Relaxed crystal structures

Rb4P2Se9 (C2/c), relaxed in r2SCAN+rVV10:
{"group": "C2/c", "cell": {"a": 9.637, "b": 10.46, "c": 19.058, "beta": 93.27}, "sites": [["Rb", "8f", 0.0319, 0.2501, 0.4748], ["Rb", "8f", 0.1593, 0.0897, 0.8219], ["P", "8f", 0.2382, 0.0065, 0.617], ["Se", "4e", 0, 0.3992, 0.25], ["Se", "8f", 0.0237, 0.4796, 0.8535], ["Se", "8f", 0.1276, 0.1309, 0.1777], ["Se", "8f", 0.1806, 0.2009, 0.6423], ["Se", "8f", 0.2485, 0.4679, 0.9951]]}

TlCuPSe3 (P21/c), relaxed in r2SCAN+rVV10:
{"group": "P2_1/c", "cell": {"a": 7.476, "b": 9.244, "c": 11.333, "beta": 130.99}, "sites": [["Tl", "4e", 0.229, 0.0296, 0.2573], ["Cu", "4e", 0.4177, 0.1636, 0.7324], ["P", "4e", 0.4258, 0.6019, 0.4293], ["Se", "4e", 0.1709, 0.5254, 0.1886], ["Se", "4e", 0.2589, 0.2205, 1.0005], ["Se", "4e", 0.2637, 0.725, 0.5064]]}

Rb4PbP2Se8 (Ibam), relaxed in r2SCAN+rVV10:
{"group": "Ibam", "cell": {"a": 9.321, "b": 18.923, "c": 10.439}, "sites": [["Rb", "8g", 0, 0.2364, 0.25], ["Rb", "8j", 0.1151, 0.4138, 0], ["Pb", "4a", 0, 0, 0.25], ["P", "8j", 0.2017, 0.1273, 0], ["Se", "8j", 0.0316, 0.8957, 0], ["Se", "8j", 0.245, 0.7403, 0], ["Se", "16k", 0.2078, 0.4236, 0.3275]]}
